Relaxed structures: Ag(111) on Al-ended Ti2AlN(0001) (211 MAX structure)

The metal film is strained to fit the substrate, and the learned potential PET-MAD placed it. DFT then relaxed the substrate's upper half and the film's two nearest planes, with the rest of the film rigid.

The substrate's slab alone (14 Al, 14 N and 28 Ti atoms), relaxed in r2SCAN+rVV10:
56
Lattice="-1.4854 7.7187 0 -5.9419 -5.1458 0 0 0 31.6579" pbc="T T F"
Ti -5.944 -3.429 5.5
Ti -4.458 -0.856 5.5
Ti -1.487 -0.856 5.5
Ti -5.944 1.717 5.5
Ti -2.973 1.717 5.5
Ti -4.458 4.29 5.5
Ti -1.487 4.29 5.5
N -4.459 -2.571 6.629
N -5.944 0.002 6.629
N -2.973 0.002 6.629
N -0.002 0.002 6.629
N -4.459 2.575 6.629
N -1.488 2.575 6.629
N -2.973 5.148 6.629
Ti -5.944 -1.714 7.791
Ti -2.973 -1.714 7.791
Ti -4.458 0.859 7.791
Ti -1.487 0.859 7.791
Ti -5.944 3.432 7.791
Ti -2.973 3.432 7.791
Ti -1.487 6.005 7.791
Al -5.942 -3.431 10.035
Al -4.456 -0.858 10.035
Al -1.485 -0.858 10.035
Al -5.942 1.715 10.035
Al -2.971 1.715 10.035
Al -4.456 4.288 10.035
Al -1.485 4.288 10.035
Ti -5.942 -1.715 12.27
Ti -2.971 -1.715 12.27
Ti -4.456 0.858 12.27
Ti -1.486 0.858 12.27
Ti -5.942 3.431 12.27
Ti -2.971 3.431 12.27
Ti -1.486 6.003 12.27
N -4.456 -2.573 13.432
N -5.942 0 13.432
N -2.971 0 13.432
N 0 0 13.432
N -4.456 2.573 13.432
N -1.485 2.573 13.432
N -2.971 5.146 13.432
Ti -5.942 -3.43 14.613
Ti -4.456 -0.858 14.613
Ti -1.485 -0.858 14.613
Ti -5.942 1.715 14.613
Ti -2.971 1.715 14.613
Ti -4.456 4.288 14.613
Ti -1.485 4.288 14.613
Al -5.942 -1.715 16.838
Al -2.971 -1.715 16.838
Al -4.456 0.858 16.838
Al -1.485 0.858 16.838
Al -5.942 3.431 16.838
Al -2.971 3.431 16.838
Al -1.485 6.003 16.838

The strained film alone (28 Ag atoms), relaxed in r2SCAN+rVV10:
28
Lattice="-1.4854 7.7187 0 -5.9419 -5.1458 0 0 0 31.6579" pbc="T T F"
Ag -4.656 -1.524 19.22
Ag -1.897 -0.421 19.22
Ag -6.99 0.314 19.22
Ag -4.232 1.417 19.22
Ag -1.473 2.519 19.22
Ag -6.566 3.254 19.22
Ag -3.807 4.357 19.22
Ag -5.724 -2.868 21.496
Ag -2.965 -1.766 21.496
Ag -5.299 0.072 21.496
Ag -2.54 1.175 21.496
Ag -4.875 3.013 21.496
Ag -2.116 4.115 21.496
Ag -1.692 7.056 21.496
Ag -4.043 -3.105 23.763
Ag -6.377 -1.267 23.763
Ag -3.618 -0.165 23.763
Ag -0.86 0.938 23.763
Ag -5.953 1.673 23.763
Ag -3.194 2.776 23.763
Ag -2.769 5.716 23.763
Ag -4.679 -1.512 26.116
Ag -1.921 -0.41 26.116
Ag -4.255 1.428 26.116
Ag -1.496 2.531 26.116
Ag -6.589 3.266 26.116
Ag -3.831 4.368 26.116
Ag -1.072 5.471 26.116
